Relaxed structures: Pm-3m ScAl3(100) on C2/c Y2SiO5(10-1)

10 cells of ScAl3(100) on 2 of Y2SiO5(10-1), with [03-1] along [101]; the film is strained by +3.9% and −3.2% in the plane and +0.1% along its normal. The learned potential PET-MAD placed the film on the substrate, for up to three pairs of terminations. DFT then relaxed up to 6 Å on each side of the interface, with the rest of the substrate held and the rest of the film rigid, and the same atoms of each slab alone.

The interface (90 Al, 160 O, 30 Sc, 32 Si and 64 Y atoms), relaxed in r2SCAN+rVV10:
376
Lattice="0 12.4875 0 -13.4079 0 0 0 0 46.08" pbc="T T F"
O -10.424 3.178 7.144
O -3.72 3.178 7.144
O -13.013 9.418 7.119
O -6.309 9.418 7.119
O -11.624 0.654 7.281
O -4.92 0.654 7.281
O -11.823 6.897 7.284
O -5.119 6.897 7.284
Y -11.698 4.808 7.844
Y -4.994 4.808 7.844
Y -11.753 11.051 7.838
Y -5.049 11.051 7.838
Si -10.818 1.858 7.994
Si -4.114 1.858 7.994
Si -12.64 8.102 7.983
Si -5.936 8.102 7.983
O -7.081 4.35 8.074
O -0.377 4.35 8.074
O -9.669 10.589 8.075
O -2.965 10.589 8.075
O -9.497 1.316 8.831
O -2.793 1.316 8.831
Y -7.441 2.315 8.788
Y -0.737 2.315 8.788
O -7.265 7.563 8.809
O -0.561 7.563 8.809
Y -9.325 8.552 8.79
Y -2.621 8.552 8.79
O -11.886 2.506 9.109
O -5.182 2.506 9.109
O -11.584 8.751 9.109
O -4.88 8.751 9.109
O -7.081 0.091 9.476
O -0.377 0.091 9.476
O -9.677 6.327 9.476
O -2.973 6.327 9.476
Y -7.578 5.545 9.88
Y -0.874 5.545 9.88
Y -9.175 11.784 9.884
Y -2.471 11.784 9.884
O -12.025 5.298 10.056
O -5.321 5.298 10.056
O -11.437 11.54 10.053
O -4.733 11.54 10.053
O -7.439 3.351 10.67
O -0.736 3.351 10.67
Si -10.657 5.924 10.717
Si -3.953 5.924 10.717
O -9.323 9.591 10.672
O -2.619 9.591 10.672
Si -12.803 12.168 10.713
Si -6.099 12.168 10.713
Y -11.762 3.095 11.247
Y -5.058 3.095 11.247
Y -11.702 9.342 11.246
Y -4.998 9.342 11.246
O -6.728 10.858 11.443
O -0.025 10.858 11.443
O -10.036 4.613 11.451
O -3.332 4.613 11.451
O -12.49 0.916 11.683
O -5.786 0.916 11.683
O -10.968 7.162 11.683
O -4.264 7.162 11.683
O -7.665 5.852 12.201
O -0.961 5.852 12.201
O -9.094 12.095 12.203
O -2.389 12.095 12.203
O -10.065 2.121 12.488
O -3.361 2.121 12.488
O -13.399 8.365 12.488
O -6.695 8.365 12.488
Y -8.346 3.652 12.679
Y -1.642 3.652 12.679
Y -8.414 9.896 12.679
Y -1.71 9.896 12.679
Si -9.445 0.807 13.23
Si -2.741 0.807 13.23
O -12.759 3.321 13.159
O -6.055 3.321 13.159
Si -7.315 7.051 13.23
Si -0.611 7.051 13.23
O -10.705 9.565 13.159
O -4.001 9.565 13.159
Y -12.559 1.166 13.902
Y -5.855 1.166 13.902
Y -10.905 7.409 13.902
Y -4.201 7.409 13.902
O -8.118 1.431 13.974
O -1.414 1.431 13.974
O -8.642 7.675 13.974
O -1.938 7.675 13.974
O -10.494 0.32 14.376
O -3.79 0.32 14.376
O -12.97 6.564 14.376
O -6.266 6.564 14.376
O -10.494 5.276 14.576
O -3.79 5.276 14.576
O -12.97 11.52 14.576
O -6.266 11.52 14.576
O -8.118 4.165 14.979
O -1.414 4.165 14.979
O -8.642 10.408 14.979
O -1.938 10.408 14.979
Y -12.559 4.43 15.051
Y -5.855 4.43 15.051
Y -10.905 10.674 15.051
Y -4.201 10.674 15.051
Si -9.445 4.789 15.723
Si -2.741 4.789 15.723
Si -7.315 11.032 15.723
Si -0.611 11.032 15.723
O -12.759 2.274 15.794
O -6.055 2.274 15.794
O -10.705 8.518 15.794
O -4.001 8.518 15.794
Y -8.346 1.943 16.274
Y -1.642 1.943 16.274
Y -8.414 8.187 16.274
Y -1.71 8.187 16.274
O -10.065 3.474 16.465
O -3.361 3.474 16.465
O -13.399 9.718 16.465
O -6.695 9.718 16.465
O -9.074 6.005 16.716
O -2.37 6.005 16.716
O -7.686 12.249 16.716
O -0.982 12.249 16.716
O -12.426 4.715 17.303
O -5.722 4.715 17.303
O -11.038 10.959 17.303
O -4.334 10.959 17.303
O -10.047 1.002 17.554
O -3.344 1.002 17.554
O -6.713 7.246 17.554
O -0.009 7.246 17.554
Y -11.765 2.533 17.745
Y -5.062 2.533 17.745
Y -11.698 8.777 17.745
Y -4.994 8.777 17.745
O -7.353 2.202 18.225
O -0.649 2.202 18.225
O -9.407 8.446 18.225
O -2.703 8.446 18.225
Si -12.797 5.932 18.296
Si -6.093 5.932 18.296
Si -10.667 12.175 18.296
Si -3.963 12.175 18.296
Y -7.553 0.046 18.968
Y -0.849 0.046 18.968
O -11.994 0.312 19.04
O -5.29 0.312 19.04
Y -9.207 6.29 18.968
Y -2.503 6.29 18.968
O -11.47 6.556 19.04
O -4.766 6.556 19.04
O -7.142 5.444 19.443
O -0.438 5.444 19.443
O -9.618 11.688 19.443
O -2.914 11.688 19.443
O -9.618 4.157 19.643
O -2.914 4.157 19.643
O -7.142 10.4 19.643
O -0.438 10.4 19.643
O -11.994 3.046 20.045
O -5.29 3.046 20.045
O -11.47 9.289 20.045
O -4.766 9.289 20.045
Y -7.553 3.311 20.118
Y -0.849 3.311 20.118
Y -9.207 9.555 20.118
Y -2.503 9.555 20.118
Si -10.667 3.669 20.789
Si -3.963 3.669 20.789
Si -12.797 9.913 20.789
Si -6.093 9.913 20.789
O -7.353 1.155 20.86
O -0.649 1.155 20.86
O -9.407 7.399 20.86
O -2.703 7.399 20.86
Y -11.765 0.824 21.34
Y -5.062 0.824 21.34
Y -11.698 7.068 21.34
Y -4.994 7.068 21.34
O -3.321 2.336 21.49
O -10.034 2.356 21.542
O -6.735 8.605 21.53
O -0.022 8.586 21.498
O -11.042 4.875 21.784
O -4.327 4.891 21.796
O -12.424 11.138 21.792
O -5.713 11.127 21.772
O -7.481 3.51 22.325
O -0.922 3.539 22.361
O -9.228 9.764 22.369
O -2.443 9.785 22.351
O -13.357 6.094 22.564
O -6.651 6.105 22.633
O -3.409 12.315 22.675
Y -8.307 1.348 22.776
Y -1.647 1.38 22.787
Y -8.434 7.576 22.753
Y -1.711 7.641 22.778
O -10.183 12.333 22.772
O -5.993 1.121 23.279
Si -7.315 4.766 23.291
Si -0.673 4.827 23.269
Si -2.635 11.036 23.315
O -12.793 1.219 23.443
O -10.741 7.275 23.401
O -4.004 7.478 23.38
Si -9.41 11.008 23.362
O -8.767 5.309 23.818
O -2.039 5.51 23.828
O -7.972 11.639 23.819
O -1.233 11.662 23.857
Y -5.684 11.412 24.038
Y -11.024 5.09 24.067
Y -4.308 5.376 24.119
Y -12.351 11.619 24.147
O -12.687 9.47 24.54
O -3.845 3.279 24.552
O -13.209 4.466 24.619
O -6.445 4.481 24.651
O -10.192 10.618 24.744
O -3.473 10.661 24.695
O -8.255 2.201 24.857
O -5.994 9.237 24.895
O -10.839 2.961 25.039
O -8.43 7.954 24.975
O -1.949 1.574 25.1
O -1.48 8.081 25.095
Y -5.946 2.2 25.188
Y -10.713 8.335 25.321
Y -12.981 2.263 25.524
Y -3.928 8.444 25.473
O -6.271 0.054 25.731
Si -0.235 8.945 25.73
Si -2.976 2.682 25.785
Si -7.153 8.575 25.831
Si -9.51 2.506 25.859
Y -8.246 5.722 26.025
O -10.488 5.966 26.001
O -3.504 6.396 25.964
O -13.137 0.117 26.141
Y -1.426 5.867 26.067
Y -8.287 11.895 26.137
Y -1.925 11.998 26.072
O -1.877 3.677 26.485
O -6.595 7.197 26.529
O -9.69 1.097 26.646
O -12.601 7.999 26.56
O -4.195 2.049 26.672
O -7.799 9.789 26.685
O -0.799 10.132 26.688
O -9.138 3.733 26.9
Sc -10.754 5.024 28.017
Sc -13.11 12.383 28.305
Al -7.822 3.647 28.472
Al -1.498 9.82 28.513
Sc -5.153 2.29 28.584
Sc -1.38 3.551 28.606
Sc -6.493 6.224 28.604
Sc -12.102 8.456 28.591
Sc -9.412 1.045 28.717
Sc -7.977 9.846 28.744
Al -12.07 2.477 28.762
Al -9.334 7.349 28.808
Sc -2.796 7.302 28.803
Al -10.636 10.958 28.799
Sc -4.068 11.08 28.8
Al -2.477 0.922 28.864
Al -3.996 4.817 28.934
Al -0.112 6.016 28.886
Al -6.736 12.376 28.929
Al -5.267 8.664 28.981
Al -10.057 3.077 30.572
Al -8.661 5.413 30.606
Al -11.32 6.606 30.626
Al -12.744 10.444 30.595
Al -11.39 0.453 30.683
Al -0.577 1.658 30.688
Al -7.361 1.786 30.707
Al -3.281 2.918 30.735
Al -12.734 4.192 30.723
Al -5.999 4.199 30.704
Al -7.371 7.932 30.745
Al -0.688 7.975 30.697
Al -10.042 9.171 30.747
Al -1.915 11.638 30.729
Al -4.656 0.477 30.76
Al -1.991 5.407 30.789
Al -4.669 6.685 30.818
Al -3.307 9.215 30.803
Al -6.025 10.49 30.82
Al -8.701 11.701 30.796
Sc -12.053 8.549 32.745
Sc -9.393 1.118 32.758
Al -2.636 1.059 32.802
Al -12.055 2.329 32.776
Sc -5.331 2.33 32.8
Sc -1.315 3.547 32.821
Al -8.027 3.593 32.774
Sc -10.7 4.817 32.794
Al -3.996 4.814 32.816
Al -13.388 6.055 32.791
Sc -6.689 6.065 32.801
Al -9.366 7.298 32.78
Sc -2.642 7.32 32.811
Al -5.339 8.569 32.831
Sc -8.033 9.808 32.811
Al -1.309 9.816 32.805
Al -10.706 11.062 32.795
Sc -4.002 11.075 32.825
Sc -13.357 12.297 32.788
Al -6.709 12.341 32.825
Al -4.671 0.448 34.852
Al -11.374 0.45 34.854
Al -7.351 1.699 34.854
Al -0.649 1.696 34.852
Al -10.035 2.945 34.852
Al -3.329 2.948 34.854
Al -12.714 4.197 34.854
Al -6.012 4.194 34.852
Al -8.692 5.445 34.854
Al -1.99 5.443 34.852
Al -11.376 6.691 34.852
Al -4.67 6.694 34.854
Al -7.353 7.94 34.852
Al -0.647 7.943 34.854
Al -10.033 9.192 34.854
Al -3.331 9.189 34.852
Al -12.716 10.438 34.852
Al -6.011 10.44 34.854
Al -8.694 11.686 34.852
Al -1.988 11.689 34.854
Sc -9.365 1.073 36.879
Al -2.661 1.074 36.936
Al -12.046 2.323 36.936
Sc -5.342 2.322 36.879
Al -8.024 3.572 36.936
Sc -1.32 3.571 36.879
Sc -10.705 4.82 36.879
Al -4.002 4.82 36.936
Al -13.387 6.069 36.936
Sc -6.683 6.068 36.879
Al -9.365 7.318 36.936
Sc -2.66 7.317 36.879
Sc -12.046 8.566 36.879
Al -5.342 8.567 36.936
Sc -8.024 9.815 36.879
Al -1.32 9.816 36.936
Al -10.705 11.064 36.936
Sc -4.001 11.063 36.879
Sc -13.387 12.312 36.879
Al -6.683 12.313 36.936
Al -4.667 0.449 38.992
Al -11.376 0.453 38.975
Al -7.354 1.702 38.975
Al -0.644 1.698 38.992
Al -10.03 2.946 38.992
Al -3.331 2.95 38.975
Al -12.717 4.199 38.975
Al -6.007 4.195 38.992
Al -8.695 5.448 38.975
Al -1.985 5.444 38.992
Al -11.371 6.693 38.992
Al -4.672 6.696 38.975
Al -7.348 7.941 38.992
Al -0.65 7.945 38.975
Al -10.035 9.194 38.975
Al -3.326 9.19 38.992
Al -12.711 10.439 38.992
Al -6.013 10.443 38.975
Al -8.689 11.688 38.992
Al -1.991 11.691 38.975

The strained slab of Pm-3m ScAl3(100) alone (90 Al and 30 Sc atoms), relaxed in r2SCAN+rVV10:
120
Lattice="0 12.4875 0 -13.4079 0 0 0 0 24" pbc="T T F"
Sc -9.36 1.071 6.825
Sc -5.338 2.32 6.825
Sc -1.315 3.569 6.825
Sc -10.701 4.818 6.825
Sc -6.678 6.066 6.825
Sc -2.656 7.315 6.825
Sc -12.041 8.564 6.825
Sc -8.019 9.813 6.825
Sc -3.997 11.061 6.825
Sc -13.382 12.31 6.825
Al -2.656 1.072 6.925
Al -12.042 2.321 6.925
Al -8.02 3.569 6.925
Al -3.997 4.818 6.925
Al -13.383 6.067 6.925
Al -9.36 7.315 6.925
Al -5.338 8.564 6.925
Al -1.315 9.813 6.925
Al -10.701 11.062 6.925
Al -6.679 12.31 6.925
Al -11.371 0.447 8.866
Al -4.667 0.447 8.866
Al -7.349 1.696 8.866
Al -0.645 1.696 8.866
Al -10.03 2.944 8.866
Al -3.326 2.945 8.866
Al -12.712 4.194 8.866
Al -6.008 4.193 8.866
Al -8.689 5.442 8.866
Al -1.985 5.442 8.866
Al -11.371 6.691 8.866
Al -4.667 6.691 8.866
Al -7.349 7.939 8.866
Al -0.645 7.94 8.866
Al -10.03 9.188 8.866
Al -3.326 9.188 8.866
Al -12.712 10.437 8.866
Al -6.008 10.437 8.866
Al -8.689 11.686 8.866
Al -1.985 11.686 8.866
Sc -9.36 1.071 10.941
Al -2.656 1.071 10.947
Al -12.042 2.32 10.947
Sc -5.337 2.32 10.941
Al -8.019 3.569 10.947
Sc -1.315 3.568 10.941
Sc -10.701 4.817 10.941
Al -3.997 4.817 10.947
Al -13.383 6.066 10.947
Sc -6.678 6.066 10.941
Al -9.36 7.315 10.947
Sc -2.656 7.315 10.941
Sc -12.041 8.563 10.941
Al -5.338 8.564 10.947
Sc -8.019 9.812 10.941
Al -1.315 9.812 10.947
Al -10.701 11.061 10.947
Sc -3.997 11.061 10.941
Sc -13.382 12.309 10.941
Al -6.679 12.31 10.947
Al -11.37 0.447 13.001
Al -4.668 0.445 12.999
Al -7.348 1.696 13.001
Al -0.646 1.694 12.999
Al -10.031 2.942 12.999
Al -3.326 2.945 13.001
Al -12.711 4.194 13.001
Al -6.009 4.191 12.999
Al -8.689 5.442 13.001
Al -1.987 5.44 12.999
Al -11.372 6.689 12.999
Al -4.666 6.691 13.001
Al -7.35 7.937 12.999
Al -0.644 7.94 13.001
Al -10.03 9.189 13.001
Al -3.327 9.186 12.999
Al -12.713 10.435 12.999
Al -6.007 10.438 13.001
Al -8.691 11.684 12.999
Al -1.985 11.686 13.001
Sc -9.361 1.071 15.026
Sc -5.339 2.319 15.026
Sc -1.316 3.568 15.026
Sc -10.702 4.817 15.026
Sc -6.68 6.066 15.026
Sc -2.657 7.314 15.026
Sc -12.043 8.563 15.026
Sc -8.02 9.812 15.026
Sc -3.998 11.061 15.026
Sc -13.384 12.309 15.026
Al -2.657 1.071 15.083
Al -12.043 2.32 15.083
Al -8.021 3.569 15.083
Al -3.998 4.818 15.083
Al -13.384 6.066 15.083
Al -9.361 7.315 15.083
Al -5.339 8.564 15.083
Al -1.317 9.813 15.083
Al -10.702 11.061 15.083
Al -6.68 12.31 15.083
Al -11.373 0.45 17.122
Al -4.663 0.446 17.139
Al -7.35 1.699 17.122
Al -0.641 1.695 17.139
Al -10.027 2.943 17.139
Al -3.328 2.947 17.122
Al -12.714 4.196 17.122
Al -6.004 4.192 17.139
Al -8.691 5.445 17.122
Al -1.982 5.441 17.139
Al -11.367 6.69 17.139
Al -4.669 6.694 17.122
Al -7.345 7.938 17.139
Al -0.646 7.942 17.122
Al -10.032 9.191 17.122
Al -3.323 9.187 17.139
Al -12.708 10.436 17.139
Al -6.01 10.44 17.122
Al -8.686 11.685 17.139
Al -1.987 11.689 17.122
